Relaxed structures from a DFT study of ZrCp(NMe2)3 adsorbed on hydroxylated anatase TiO2(001), with 4.7 terminal OH per nm²

They can include metastable forms and reference structures, such as a clean host or a free molecule. Learned potentials proposed many of the starting structures, and made any amorphous part.

A slab (C11H35N3O78Ti36Zr), relaxed in r2SCAN+rVV10 with the first 63 atoms held:
164
Lattice="11.3252 0 0 0 11.3252 0 0 0 36" pbc="T T F"
H 8.209 0.358 5
H 1.219 0.565 5.51
H 5.074 3.08 5.616
O 7.602 0.597 5.709
H 11.316 2.146 5.725
O 0.296 0.587 5.818
O 3.492 0.589 5.821
H 3.692 1.567 5.768
H 7.426 2.144 5.76
O 11.254 3.138 5.788
O 4.137 3.077 5.883
O 7.269 3.125 5.881
O 0.017 5.879 6.621
O 3.733 5.895 6.627
O 7.56 5.909 6.598
O 11.28 9.149 6.622
O 3.805 9.166 6.598
O 7.571 9.197 6.658
Ti 11.31 4.165 7.205
Ti 3.755 10.856 7.22
Ti 7.536 10.867 7.233
Ti 3.772 4.221 7.28
Ti 7.527 4.213 7.252
Ti 11.322 10.812 7.269
Ti -0.001 7.499 7.414
Ti 3.772 7.538 7.405
Ti 7.549 7.511 7.417
O 9.453 11.131 7.65
O 5.666 11.151 7.643
O 1.909 3.917 7.657
O 9.411 4.004 7.693
O 5.644 4.198 7.778
O 5.663 7.532 7.775
O 9.434 7.519 7.785
O 1.884 7.566 7.78
O 1.871 10.9 7.752
O 3.765 3.738 9.233
O 7.541 3.722 9.218
O 11.323 3.737 9.187
O 7.551 11.246 9.197
O 11.315 11.25 9.237
O 3.781 11.277 9.204
O 3.774 7.502 9.328
O 7.546 7.479 9.333
O 11.324 7.494 9.337
Ti 1.874 3.714 9.639
Ti 9.431 3.734 9.633
Ti 5.655 11.305 9.639
Ti 9.438 11.298 9.65
Ti 5.659 3.75 9.663
Ti 1.887 7.501 9.727
Ti 5.658 7.518 9.728
Ti 9.437 7.51 9.728
Ti 1.89 11.271 9.658
O 1.877 1.839 10.058
O 5.665 1.846 10.059
O 9.434 1.844 10.06
O 1.883 5.615 10.093
O 5.657 5.631 10.125
O 9.435 5.617 10.103
O 1.894 9.389 10.119
O 5.66 9.404 10.093
O 9.427 9.398 10.096
O 1.885 11.291 11.649
O 5.642 11.285 11.604
O 9.446 11.296 11.637
O 1.883 3.726 11.675
O 5.673 3.727 11.692
O 9.412 3.729 11.68
O 1.869 7.512 11.671
O 5.661 7.516 11.699
O 9.437 7.509 11.687
Ti 1.873 9.411 12.042
Ti 5.654 9.411 12.03
Ti 9.44 9.415 12.031
Ti 5.655 1.83 12.072
Ti 1.874 1.851 12.109
Ti 9.451 1.863 12.101
Ti 1.868 5.606 12.093
Ti 5.667 5.59 12.121
Ti 9.432 5.599 12.125
O 3.766 9.414 12.438
O 7.545 9.423 12.421
O 11.32 9.422 12.44
O 7.548 1.812 12.507
O 3.778 1.859 12.525
O 11.317 1.866 12.54
O 3.775 5.633 12.528
O 11.315 5.597 12.545
O 7.537 5.634 12.582
O 5.669 1.396 13.972
O 1.912 1.565 14.048
O 1.887 6.025 13.992
O 1.881 9.386 14.001
O 5.659 9.436 13.98
O 9.428 9.377 13.977
O 9.398 1.629 14.082
O 5.628 5.752 14.126
O 9.446 5.854 14.079
Ti 7.545 9.376 14.34
Ti 7.545 1.342 14.449
Ti 3.767 9.398 14.354
Ti 11.315 9.396 14.376
Ti 3.79 1.365 14.484
Ti 0.005 6.079 14.524
Ti 3.768 6.077 14.47
Ti 0.006 1.407 14.552
Ti 7.554 6.039 14.561
O 3.816 7.748 15.13
O 7.519 7.748 15.142
O 11.302 7.767 15.189
O 3.749 11.021 15.178
O 7.591 11.014 15.153
O 11.29 11.003 15.215
O 4.037 2.446 15.898
O 0.05 2.465 15.889
O 7.182 2.469 15.886
H 3.812 3.424 15.923
H 0.133 3.957 15.892
O 3.367 4.92 15.872
O 0.246 4.973 15.897
H 7.505 4.03 15.99
H 2.401 4.898 16.016
O 7.605 5.019 16.007
H 6.224 2.483 16.072
H 0.822 10.937 17.228
H 10.698 2.038 17.325
H 2.951 1.202 17.511
H 8.5 1.031 17.551
H 8.799 3.357 17.729
H 1.652 3.276 17.823
H 9.841 11.239 17.86
C 1.373 11.081 18.148
C 9.329 0.803 18.226
C 2.506 0.596 18.29
N 10.276 1.937 18.28
H 1.554 4.939 18.365
C 9.553 3.212 18.504
H 10.255 4.045 18.465
C 1.978 3.96 18.624
H 3.072 4.025 18.569
H 8.934 0.605 19.225
C 1.124 10.466 19.395
H 9.058 3.194 19.476
C 2.945 0.515 19.63
H 0.326 9.77 19.608
Zr 0.724 1.65 19.701
N 1.51 3.508 19.927
H 3.786 1.044 20.054
C 2.085 10.946 20.317
H 1.556 5.381 20.884
C 1.946 4.361 21.004
H 3.042 4.436 21.041
H 10.58 3.291 21.295
N 11.049 1.229 21.429
H 2.161 10.677 21.36
H 9.275 2.279 21.937
C 10.365 2.419 21.923
H 11.253 10.522 21.908
H 1.6 3.973 21.964
C 10.778 0.099 22.287
H 9.698 11.235 22.356
H 10.683 2.667 22.945
H 11.14 0.278 23.31

A slab (C11H35N3O78Ti36Zr), relaxed in r2SCAN+rVV10 with the first 63 atoms held:
164
Lattice="11.3252 0 0 0 11.3252 0 0 0 36" pbc="T T F"
H 8.209 0.358 5
H 1.219 0.565 5.51
H 5.074 3.08 5.616
O 7.602 0.597 5.709
H 11.316 2.146 5.725
O 0.296 0.587 5.818
O 3.492 0.589 5.821
H 3.692 1.567 5.768
H 7.426 2.144 5.76
O 11.254 3.138 5.788
O 4.137 3.077 5.883
O 7.269 3.125 5.881
O 0.017 5.879 6.621
O 3.733 5.895 6.627
O 7.56 5.909 6.598
O 11.28 9.149 6.622
O 3.805 9.166 6.598
O 7.571 9.197 6.658
Ti 11.31 4.165 7.205
Ti 3.755 10.856 7.22
Ti 7.536 10.867 7.233
Ti 3.772 4.221 7.28
Ti 7.527 4.213 7.252
Ti 11.322 10.812 7.269
Ti -0.001 7.499 7.414
Ti 3.772 7.538 7.405
Ti 7.549 7.511 7.417
O 9.453 11.131 7.65
O 5.666 11.151 7.643
O 1.909 3.917 7.657
O 9.411 4.004 7.693
O 5.644 4.198 7.778
O 5.663 7.532 7.775
O 9.434 7.519 7.785
O 1.884 7.566 7.78
O 1.871 10.9 7.752
O 3.765 3.738 9.233
O 7.541 3.722 9.218
O 11.323 3.737 9.187
O 7.551 11.246 9.197
O 11.315 11.25 9.237
O 3.781 11.277 9.204
O 3.774 7.502 9.328
O 7.546 7.479 9.333
O 11.324 7.494 9.337
Ti 1.874 3.714 9.639
Ti 9.431 3.734 9.633
Ti 5.655 11.305 9.639
Ti 9.438 11.298 9.65
Ti 5.659 3.75 9.663
Ti 1.887 7.501 9.727
Ti 5.658 7.518 9.728
Ti 9.437 7.51 9.728
Ti 1.89 11.271 9.658
O 1.877 1.839 10.058
O 5.665 1.846 10.059
O 9.434 1.844 10.06
O 1.883 5.615 10.093
O 5.657 5.631 10.125
O 9.435 5.617 10.103
O 1.894 9.389 10.119
O 5.66 9.404 10.093
O 9.427 9.398 10.096
O 5.654 11.286 11.601
O 9.44 11.297 11.637
O 1.868 3.721 11.672
O 5.673 3.722 11.693
O 9.428 3.726 11.678
O 1.89 7.511 11.674
O 5.658 7.517 11.701
O 9.43 7.51 11.688
O 1.885 11.294 11.656
Ti 1.892 9.411 12.041
Ti 5.662 9.408 12.03
Ti 9.431 9.416 12.03
Ti 5.662 1.826 12.075
Ti 1.881 1.858 12.109
Ti 9.434 1.867 12.094
Ti 1.877 5.608 12.097
Ti 5.669 5.587 12.126
Ti 9.429 5.602 12.126
O -0.001 9.388 12.426
O 3.775 9.42 12.44
O 7.547 9.411 12.428
O 7.556 1.819 12.511
O 3.768 1.852 12.523
O 3.776 5.613 12.529
O 11.318 5.599 12.539
O 11.312 1.818 12.551
O 7.539 5.625 12.576
O 5.671 1.395 13.962
O 1.89 6.003 13.998
O 1.885 9.412 13.996
O 9.437 9.439 13.977
O 5.664 9.485 13.978
O 1.886 1.689 14.084
O 9.414 1.713 14.095
O 5.632 5.769 14.119
O 9.447 5.857 14.07
Ti 11.323 9.403 14.336
Ti 3.783 9.432 14.361
Ti 7.548 9.412 14.354
Ti 3.792 1.42 14.487
Ti 7.54 1.39 14.481
Ti 11.309 1.435 14.526
Ti 0.003 6.079 14.511
Ti 3.77 6.083 14.479
Ti 7.554 6.057 14.565
O 3.808 7.763 15.093
O 7.528 7.778 15.127
O 11.297 7.786 15.129
O 0.006 11.09 15.11
O 3.712 11.07 15.157
O 7.6 11.057 15.154
O 4.11 2.523 15.852
O 7.139 2.53 15.863
H 3.858 3.493 15.937
O 0.214 5.025 15.918
O 3.413 4.979 15.926
O 11.302 2.47 16.044
H 0.067 4.044 16.043
O 7.613 5.068 16.013
H 6.185 2.558 16.072
H 7.541 4.079 16.065
H 2.473 4.973 16.18
H 5.438 9.729 16.665
H 2.007 0.462 16.786
H 0.368 2.075 16.845
H 1.829 9.267 17.045
H 2.095 7.544 17.3
H 5.876 0.66 17.62
H 4.537 8.545 17.642
H 0.537 8.263 17.735
C 1.624 8.438 17.734
C 5.252 9.366 17.693
C 1.79 0.759 17.802
H 6.212 8.959 18.05
H 3.459 2.156 18.252
H 11.291 10.897 18.299
N 4.77 10.427 18.543
C 5.722 0.191 18.605
C 0.73 0.27 18.61
C 2.578 1.636 18.594
H 6.707 11.168 18.952
N 2.135 8.725 19.056
H 5.389 0.968 19.299
Zr 2.924 10.572 19.474
H 2.335 6.704 19.629
C 0.879 0.826 19.898
C 2.016 1.671 19.885
C 1.861 7.637 19.97
H 0.782 7.438 20.053
H 0.233 0.639 20.743
H 2.393 2.24 20.722
H 2.24 7.868 20.966
H 4.801 9.109 20.958
N 3.318 10.513 21.496
C 4.413 9.619 21.844
H 5.249 10.163 22.308
H 1.985 0.51 22.435
H 4.086 8.848 22.557
C 2.815 11.174 22.677
H 3.596 0.447 23.171
H 2.457 10.444 23.419

A slab (C11H35N3O78Ti36Zr), relaxed in r2SCAN+rVV10 with the first 63 atoms held:
164
Lattice="11.3252 0 0 0 11.3252 0 0 0 36" pbc="T T F"
H 8.209 0.358 5
H 1.219 0.565 5.51
H 5.074 3.08 5.616
O 7.602 0.597 5.709
H 11.316 2.146 5.725
O 0.296 0.587 5.818
O 3.492 0.589 5.821
H 3.692 1.567 5.768
H 7.426 2.144 5.76
O 11.254 3.138 5.788
O 4.137 3.077 5.883
O 7.269 3.125 5.881
O 0.017 5.879 6.621
O 3.733 5.895 6.627
O 7.56 5.909 6.598
O 11.28 9.149 6.622
O 3.805 9.166 6.598
O 7.571 9.197 6.658
Ti 11.31 4.165 7.205
Ti 3.755 10.856 7.22
Ti 7.536 10.867 7.233
Ti 3.772 4.221 7.28
Ti 7.527 4.213 7.252
Ti 11.322 10.812 7.269
Ti -0.001 7.499 7.414
Ti 3.772 7.538 7.405
Ti 7.549 7.511 7.417
O 9.453 11.131 7.65
O 5.666 11.151 7.643
O 1.909 3.917 7.657
O 9.411 4.004 7.693
O 5.644 4.198 7.778
O 5.663 7.532 7.775
O 9.434 7.519 7.785
O 1.884 7.566 7.78
O 1.871 10.9 7.752
O 3.765 3.738 9.233
O 7.541 3.722 9.218
O 11.323 3.737 9.187
O 7.551 11.246 9.197
O 11.315 11.25 9.237
O 3.781 11.277 9.204
O 3.774 7.502 9.328
O 7.546 7.479 9.333
O 11.324 7.494 9.337
Ti 1.874 3.714 9.639
Ti 9.431 3.734 9.633
Ti 5.655 11.305 9.639
Ti 9.438 11.298 9.65
Ti 5.659 3.75 9.663
Ti 1.887 7.501 9.727
Ti 5.658 7.518 9.728
Ti 9.437 7.51 9.728
Ti 1.89 11.271 9.658
O 1.877 1.839 10.058
O 5.665 1.846 10.059
O 9.434 1.844 10.06
O 1.883 5.615 10.093
O 5.657 5.631 10.125
O 9.435 5.617 10.103
O 1.894 9.389 10.119
O 5.66 9.404 10.093
O 9.427 9.398 10.096
O 5.643 11.285 11.605
O 9.438 11.296 11.636
O 1.884 3.727 11.676
O 5.667 3.728 11.692
O 9.41 3.73 11.681
O 1.871 7.512 11.671
O 5.656 7.515 11.698
O 9.436 7.509 11.686
O 1.883 11.292 11.65
Ti 1.873 9.412 12.041
Ti 5.651 9.411 12.027
Ti 9.44 9.415 12.03
Ti 5.649 1.831 12.077
Ti 1.874 1.851 12.113
Ti 9.444 1.863 12.101
Ti 1.87 5.606 12.093
Ti 5.664 5.589 12.122
Ti 9.43 5.599 12.124
O 3.766 9.418 12.435
O 7.543 9.416 12.416
O 11.32 9.425 12.437
O 7.54 1.822 12.51
O 3.775 1.857 12.533
O 11.313 1.868 12.538
O 3.775 5.632 12.533
O 11.315 5.603 12.543
O 7.535 5.634 12.584
O 5.665 1.394 13.977
O 1.888 6.022 13.995
O 1.881 9.371 13.998
O 5.658 9.421 13.978
O 9.428 9.373 13.976
O 1.908 1.572 14.053
O 9.39 1.617 14.072
O 5.628 5.75 14.131
O 9.445 5.859 14.076
Ti 7.542 9.364 14.33
Ti 3.767 9.39 14.352
Ti 11.317 9.401 14.372
Ti 7.539 1.342 14.455
Ti 3.783 1.36 14.498
Ti 11.319 1.413 14.547
Ti 0.004 6.089 14.517
Ti 3.766 6.07 14.48
Ti 7.553 6.032 14.563
O 3.813 7.743 15.139
O 7.522 7.741 15.148
O 7.581 11.003 15.141
O 11.302 7.77 15.196
O 3.746 11.006 15.184
O 11.31 11.007 15.194
H 0.13 3.954 15.844
O 4.038 2.432 15.911
O 7.188 2.449 15.907
O 0.018 2.479 15.873
H 3.816 3.408 15.946
O 3.373 4.916 15.884
O 0.233 4.974 15.888
H 7.535 4.02 16.014
H 2.411 4.885 16.043
O 7.621 5.01 16.009
H 6.23 2.476 16.09
H 9.489 9.69 16.74
H 0.649 0.379 17.399
H 11.02 2.537 17.465
H 7.701 11.186 17.49
H 2.345 0.811 17.625
H 1.837 10.43 17.571
H 9.645 4.398 17.744
H 10.94 9.491 17.733
C 9.864 9.667 17.769
C 1.571 0.102 17.943
H 8.766 2.895 18.038
H 0.672 4.537 18.193
H 9.393 8.811 18.271
C 9.556 3.543 18.42
N 10.83 2.792 18.471
N 9.555 10.91 18.452
C 8.116 11.128 18.502
H 1.569 3.115 18.773
C 0.632 3.669 18.857
H 7.874 0.744 19.004
H 7.605 10.312 19.034
N 1.367 0.111 19.389
H 9.289 3.898 19.417
Zr 10.801 0.771 19.539
H 2.863 10.034 19.847
H 3.387 0.395 19.898
H 0.51 4.007 19.887
C 2.546 11.049 20.12
H 8.243 1.783 21.122
H 2.359 11.074 21.193
C 9.221 1.417 21.399
H 10.416 3.29 21.544
H 8.923 10.539 21.508
C 9.577 0.067 21.609
C 10.373 2.214 21.615
C 10.954 0.031 21.944
C 0.114 1.36 21.964
H 0.204 10.465 22.148
H 1.13 1.664 22.168

A slab (C11H35N3O78Ti36Zr), relaxed in r2SCAN+rVV10 with the first 63 atoms held:
164
Lattice="11.3252 0 0 0 11.3252 0 0 0 36" pbc="T T F"
H 8.209 0.358 5
H 1.219 0.565 5.51
H 5.074 3.08 5.616
O 7.602 0.597 5.709
H 11.316 2.146 5.725
O 0.296 0.587 5.818
O 3.492 0.589 5.821
H 3.692 1.567 5.768
H 7.426 2.144 5.76
O 11.254 3.138 5.788
O 4.137 3.077 5.883
O 7.269 3.125 5.881
O 0.017 5.879 6.621
O 3.733 5.895 6.627
O 7.56 5.909 6.598
O 11.28 9.149 6.622
O 3.805 9.166 6.598
O 7.571 9.197 6.658
Ti 11.31 4.165 7.205
Ti 3.755 10.856 7.22
Ti 7.536 10.867 7.233
Ti 3.772 4.221 7.28
Ti 7.527 4.213 7.252
Ti 11.322 10.812 7.269
Ti -0.001 7.499 7.414
Ti 3.772 7.538 7.405
Ti 7.549 7.511 7.417
O 9.453 11.131 7.65
O 5.666 11.151 7.643
O 1.909 3.917 7.657
O 9.411 4.004 7.693
O 5.644 4.198 7.778
O 5.663 7.532 7.775
O 9.434 7.519 7.785
O 1.884 7.566 7.78
O 1.871 10.9 7.752
O 3.765 3.738 9.233
O 7.541 3.722 9.218
O 11.323 3.737 9.187
O 7.551 11.246 9.197
O 11.315 11.25 9.237
O 3.781 11.277 9.204
O 3.774 7.502 9.328
O 7.546 7.479 9.333
O 11.324 7.494 9.337
Ti 1.874 3.714 9.639
Ti 9.431 3.734 9.633
Ti 5.655 11.305 9.639
Ti 9.438 11.298 9.65
Ti 5.659 3.75 9.663
Ti 1.887 7.501 9.727
Ti 5.658 7.518 9.728
Ti 9.437 7.51 9.728
Ti 1.89 11.271 9.658
O 1.877 1.839 10.058
O 5.665 1.846 10.059
O 9.434 1.844 10.06
O 1.883 5.615 10.093
O 5.657 5.631 10.125
O 9.435 5.617 10.103
O 1.894 9.389 10.119
O 5.66 9.404 10.093
O 9.427 9.398 10.096
O 5.638 11.292 11.627
O 9.4 11.288 11.617
O 1.857 3.715 11.668
O 5.67 3.724 11.695
O 9.439 3.715 11.679
O 1.878 7.508 11.685
O 5.638 7.523 11.678
O 9.456 7.509 11.699
O 1.927 11.293 11.651
Ti 1.908 9.41 12.04
Ti 5.639 9.416 12.031
Ti 9.419 9.407 12.02
Ti 9.408 1.848 12.068
Ti 1.907 1.863 12.086
Ti 5.643 1.858 12.089
Ti 1.891 5.609 12.126
Ti 5.635 5.617 12.134
Ti 9.45 5.587 12.13
O 7.536 9.362 12.421
O 11.322 9.448 12.404
O 7.537 1.791 12.493
O 11.32 1.765 12.495
O 3.76 5.556 12.542
O 3.771 9.374 12.453
O 3.768 1.829 12.55
O 7.564 5.611 12.558
O 11.32 5.594 12.568
O 9.409 1.631 14.019
O 1.854 5.991 14.042
O 5.666 6.023 14.023
O 1.873 9.46 13.997
O 5.663 9.465 13.988
O 9.426 9.528 13.963
O 5.685 1.636 14.055
O 1.862 1.761 14.091
O 9.464 5.798 14.105
Ti 7.539 9.401 14.336
Ti 11.315 9.495 14.295
Ti 0.015 1.483 14.424
Ti 3.775 9.438 14.398
Ti 7.547 1.382 14.465
Ti 0.005 6.121 14.547
Ti 7.542 6.085 14.502
Ti 3.784 1.464 14.556
Ti 3.769 6.118 14.558
O 11.244 7.821 15.035
O 7.619 7.799 15.146
O 7.529 11.072 15.135
O 0.004 11.15 15.098
O 3.767 7.873 15.24
O 3.751 11.102 15.184
O 11.024 2.756 15.767
O 3.725 5.012 15.817
O 3.867 2.536 15.947
H 10.07 2.764 15.942
H 3.864 3.569 15.899
O 7.457 5.02 15.898
O 7.671 2.453 16.002
H 7.492 4.029 15.955
H 0.084 4.291 16.103
O 0.19 5.277 16.219
H 1.692 8.332 16.585
H 7.086 2.182 16.721
H 2.199 4.345 17.124
H 10.891 9.47 17.083
H 9.286 3.96 17.459
H 8.677 6.541 17.592
H 2.215 6.995 17.573
C 1.662 7.954 17.61
H 2.447 2.132 17.941
H 0.739 2.595 17.856
N 2.074 4.215 18.132
N 0.302 7.768 18.076
C 10.849 8.974 18.061
H 4.14 3.772 18.239
C 1.686 2.803 18.349
C 9.433 4.59 18.32
H 2.25 8.619 18.258
H 9.805 8.761 18.284
C 9.098 5.956 18.395
H 3.729 5.474 18.514
Zr 0.318 5.836 18.612
C 3.419 4.449 18.702
H 11.223 9.703 18.796
H 1.587 2.62 19.42
C 9.979 4.197 19.569
C 9.423 6.409 19.696
H 10.323 3.207 19.83
H 3.393 4.274 19.774
H 9.299 7.412 20.074
N 1.438 6.217 20.341
H 1.437 8.318 20.257
C 9.951 5.322 20.424
H 1.451 4.192 20.936
C 1.617 7.511 20.963
C 1.667 5.189 21.33
H 10.293 5.353 21.446
H 2.636 7.626 21.364
H 2.708 5.186 21.688
H 0.927 7.65 21.814
H 1.032 5.329 22.223

A slab (C11H35N3O78Ti36Zr), relaxed in r2SCAN+rVV10 with the first 63 atoms held:
164
Lattice="11.3252 0 0 0 11.3252 0 0 0 36" pbc="T T F"
H 8.209 0.358 5
H 1.219 0.565 5.51
H 5.074 3.08 5.616
O 7.602 0.597 5.709
H 11.316 2.146 5.725
O 0.296 0.587 5.818
O 3.492 0.589 5.821
H 3.692 1.567 5.768
H 7.426 2.144 5.76
O 11.254 3.138 5.788
O 4.137 3.077 5.883
O 7.269 3.125 5.881
O 0.017 5.879 6.621
O 3.733 5.895 6.627
O 7.56 5.909 6.598
O 11.28 9.149 6.622
O 3.805 9.166 6.598
O 7.571 9.197 6.658
Ti 11.31 4.165 7.205
Ti 3.755 10.856 7.22
Ti 7.536 10.867 7.233
Ti 3.772 4.221 7.28
Ti 7.527 4.213 7.252
Ti 11.322 10.812 7.269
Ti -0.001 7.499 7.414
Ti 3.772 7.538 7.405
Ti 7.549 7.511 7.417
O 9.453 11.131 7.65
O 5.666 11.151 7.643
O 1.909 3.917 7.657
O 9.411 4.004 7.693
O 5.644 4.198 7.778
O 5.663 7.532 7.775
O 9.434 7.519 7.785
O 1.884 7.566 7.78
O 1.871 10.9 7.752
O 3.765 3.738 9.233
O 7.541 3.722 9.218
O 11.323 3.737 9.187
O 7.551 11.246 9.197
O 11.315 11.25 9.237
O 3.781 11.277 9.204
O 3.774 7.502 9.328
O 7.546 7.479 9.333
O 11.324 7.494 9.337
Ti 1.874 3.714 9.639
Ti 9.431 3.734 9.633
Ti 5.655 11.305 9.639
Ti 9.438 11.298 9.65
Ti 5.659 3.75 9.663
Ti 1.887 7.501 9.727
Ti 5.658 7.518 9.728
Ti 9.437 7.51 9.728
Ti 1.89 11.271 9.658
O 1.877 1.839 10.058
O 5.665 1.846 10.059
O 9.434 1.844 10.06
O 1.883 5.615 10.093
O 5.657 5.631 10.125
O 9.435 5.617 10.103
O 1.894 9.389 10.119
O 5.66 9.404 10.093
O 9.427 9.398 10.096
O 1.928 3.718 11.645
O 5.642 11.287 11.618
O 9.436 11.293 11.633
O 5.658 3.725 11.687
O 9.391 3.721 11.666
O 1.837 7.508 11.695
O 5.661 7.523 11.695
O 9.46 7.508 11.699
O 1.851 11.299 11.659
Ti 5.626 9.412 12.029
Ti 9.476 9.41 12.046
Ti 5.64 1.84 12.07
Ti 1.896 1.862 12.08
Ti 9.417 1.856 12.073
Ti 1.897 5.598 12.084
Ti 5.678 5.598 12.11
Ti 9.445 5.591 12.117
Ti 1.785 9.412 12.074
O 3.727 9.422 12.42
O 7.544 9.4 12.417
O 3.759 1.791 12.519
O 7.537 1.787 12.467
O 11.319 1.855 12.5
O 0.007 5.53 12.494
O 3.803 5.67 12.493
O 11.287 9.436 12.497
O 7.549 5.65 12.561
O 5.667 1.617 14.002
O 1.931 5.747 14.001
O 5.629 9.441 13.97
O 1.84 9.453 14.04
O 9.421 9.453 14.037
O 9.397 1.722 14.05
O 1.891 1.902 14.1
O 5.651 5.714 14.117
O 9.463 5.733 14.077
Ti 3.705 9.44 14.303
Ti 7.503 9.391 14.294
Ti 7.537 1.407 14.43
Ti 0.033 1.583 14.445
Ti 3.788 1.478 14.523
Ti 0.046 5.939 14.472
Ti 3.801 6.049 14.468
Ti 7.569 6.022 14.545
Ti 11.235 9.439 14.591
O 0.118 7.64 14.864
O 3.77 7.746 15.012
O 0.106 11.253 14.974
O 7.531 7.746 15.082
O 3.745 11.104 15.103
O 7.497 11.07 15.052
O 7.385 2.481 15.946
O 4.03 2.494 15.962
O 11.021 2.633 15.96
H 3.893 3.484 16.035
O 3.523 5.021 15.992
O 7.625 5.068 16.032
H 7.602 4.077 16.07
O 0.283 5.141 16.078
H 10.085 2.715 16.187
H 0.145 4.161 16.163
H 6.487 2.445 16.314
H 2.592 5.033 16.275
H 1.804 7.575 16.628
H 9.909 0.041 16.653
N 10.623 9.369 16.723
H 10.706 7.253 16.94
H 9.059 7.925 16.911
H 8.637 10.135 16.877
H 3.286 9.761 17.126
C 9.665 10.416 17.118
C 10.09 8.093 17.236
H 1.771 1.889 17.335
H 2.729 0.418 17.444
C 2.033 7.979 17.601
C 2.807 9.129 17.859
C 2.09 1.088 18.013
H 9.642 10.581 18.22
H 10.041 8.086 18.349
H 11.068 2.14 18.515
N 0.938 0.403 18.567
Zr 0.447 9.737 18.621
H 2.696 1.56 18.802
C 1.591 7.465 18.84
H 0.966 6.593 18.973
C 0.08 1.378 19.229
C 2.842 9.333 19.26
H 10.529 0.904 19.673
H 8.718 8.975 19.736
H 3.349 10.14 19.768
C 2.097 8.295 19.867
H 0.626 1.9 20.029
N 10.599 9.714 20.335
C 9.261 9.259 20.638
H 1.931 8.166 20.925
H 8.679 10.05 21.135
H 9.263 8.39 21.313
H 0.941 10.545 21.325
C 11.27 10.151 21.545
H 10.706 10.957 22.038
H 0.057 9.335 22.276

A slab (C11H35N3O78Ti36Zr), relaxed in r2SCAN+rVV10 with the first 63 atoms held:
164
Lattice="11.3252 0 0 0 11.3252 0 0 0 36" pbc="T T F"
H 8.209 0.358 5
H 1.219 0.565 5.51
H 5.074 3.08 5.616
O 7.602 0.597 5.709
H 11.316 2.146 5.725
O 0.296 0.587 5.818
O 3.492 0.589 5.821
H 3.692 1.567 5.768
H 7.426 2.144 5.76
O 11.254 3.138 5.788
O 4.137 3.077 5.883
O 7.269 3.125 5.881
O 0.017 5.879 6.621
O 3.733 5.895 6.627
O 7.56 5.909 6.598
O 11.28 9.149 6.622
O 3.805 9.166 6.598
O 7.571 9.197 6.658
Ti 11.31 4.165 7.205
Ti 3.755 10.856 7.22
Ti 7.536 10.867 7.233
Ti 3.772 4.221 7.28
Ti 7.527 4.213 7.252
Ti 11.322 10.812 7.269
Ti -0.001 7.499 7.414
Ti 3.772 7.538 7.405
Ti 7.549 7.511 7.417
O 9.453 11.131 7.65
O 5.666 11.151 7.643
O 1.909 3.917 7.657
O 9.411 4.004 7.693
O 5.644 4.198 7.778
O 5.663 7.532 7.775
O 9.434 7.519 7.785
O 1.884 7.566 7.78
O 1.871 10.9 7.752
O 3.765 3.738 9.233
O 7.541 3.722 9.218
O 11.323 3.737 9.187
O 7.551 11.246 9.197
O 11.315 11.25 9.237
O 3.781 11.277 9.204
O 3.774 7.502 9.328
O 7.546 7.479 9.333
O 11.324 7.494 9.337
Ti 1.874 3.714 9.639
Ti 9.431 3.734 9.633
Ti 5.655 11.305 9.639
Ti 9.438 11.298 9.65
Ti 5.659 3.75 9.663
Ti 1.887 7.501 9.727
Ti 5.658 7.518 9.728
Ti 9.437 7.51 9.728
Ti 1.89 11.271 9.658
O 1.877 1.839 10.058
O 5.665 1.846 10.059
O 9.434 1.844 10.06
O 1.883 5.615 10.093
O 5.657 5.631 10.125
O 9.435 5.617 10.103
O 1.894 9.389 10.119
O 5.66 9.404 10.093
O 9.427 9.398 10.096
O 5.646 11.277 11.595
O 9.436 11.301 11.634
O 1.915 3.716 11.654
O 5.666 3.727 11.692
O 9.377 3.72 11.657
O 1.838 7.513 11.695
O 5.654 7.528 11.697
O 9.473 7.512 11.707
O 1.874 11.299 11.653
Ti 5.65 1.827 12.048
Ti 5.649 9.407 12.038
Ti 1.87 1.851 12.093
Ti 9.435 1.86 12.078
Ti 1.884 5.592 12.08
Ti 5.672 5.593 12.112
Ti 9.417 5.584 12.109
Ti 1.802 9.41 12.068
Ti 9.506 9.414 12.055
O 3.74 9.432 12.45
O 7.565 9.415 12.429
O 3.763 1.841 12.499
O 7.542 1.817 12.473
O 11.31 1.869 12.529
O 11.315 5.51 12.471
O 3.794 5.669 12.501
O 11.316 9.481 12.48
O 7.53 5.678 12.554
O 5.66 1.362 13.917
O 1.907 5.798 13.988
O 5.655 9.44 13.987
O 9.47 9.501 14.05
O 1.895 1.724 14.079
O 9.395 1.731 14.076
O 9.429 5.631 14.067
O 5.638 5.724 14.132
O 1.832 9.481 14.07
Ti 3.749 9.441 14.33
Ti 7.553 9.412 14.307
Ti 3.797 1.428 14.447
Ti 7.516 1.4 14.412
Ti 0.001 5.897 14.432
Ti 11.302 1.534 14.526
Ti 3.782 6.059 14.462
Ti 7.562 6.028 14.563
Ti 11.303 9.43 14.621
O 11.274 7.614 14.715
O 3.771 7.749 15.046
O 7.59 7.756 15.083
O 7.561 11.066 15.099
O 3.751 11.077 15.15
O 11.305 11.253 15.235
O 4.2 2.598 15.746
O 7.097 2.584 15.756
H 6.128 2.632 15.911
H 3.903 3.552 15.883
O 11.27 2.558 16.032
O 3.43 5.011 15.968
O 0.265 5.088 16.03
H 0.106 4.11 16.139
H 7.515 4.123 16.081
O 7.592 5.112 16.075
H 2.473 4.982 16.156
H 1.597 7.692 16.465
H 2.363 1.676 16.735
H 8.899 1.347 16.845
N 0.055 9.112 16.845
H 0.18 2.068 16.89
H 9.427 8.245 16.866
H 2.186 9.29 16.922
H 1.971 11.312 16.904
H 10.745 7.08 17.002
C 1.4 8.553 17.109
H 8.23 10.083 17.122
C 10.415 8.079 17.293
C 2.111 0.914 17.477
C 8.931 0.766 17.75
C 8.598 10.729 17.899
H 2.985 0.794 18.129
H 1.482 8.219 18.148
N 0.905 1.284 18.201
Zr 11.071 10.87 18.255
H 1.432 3.319 18.44
H 10.335 8.079 18.389
C 9.338 1.257 19.009
C 1.153 2.443 19.042
H 2.427 10.398 19.116
H 9.646 2.27 19.209
C 8.823 10.371 19.247
H 0.273 2.698 19.628
H 1.979 2.247 19.738
H 8.657 9.391 19.668
C 9.281 0.197 19.935
N 0.516 9.957 19.932
C 1.966 10.023 20.032
H 2.396 9.029 20.215
H 2.283 10.679 20.855
H 9.553 0.249 20.978
H 10.231 9.267 21.102
C 11.314 9.348 21.132
H 0.396 8.335 21.264
H 0.266 9.922 22.029
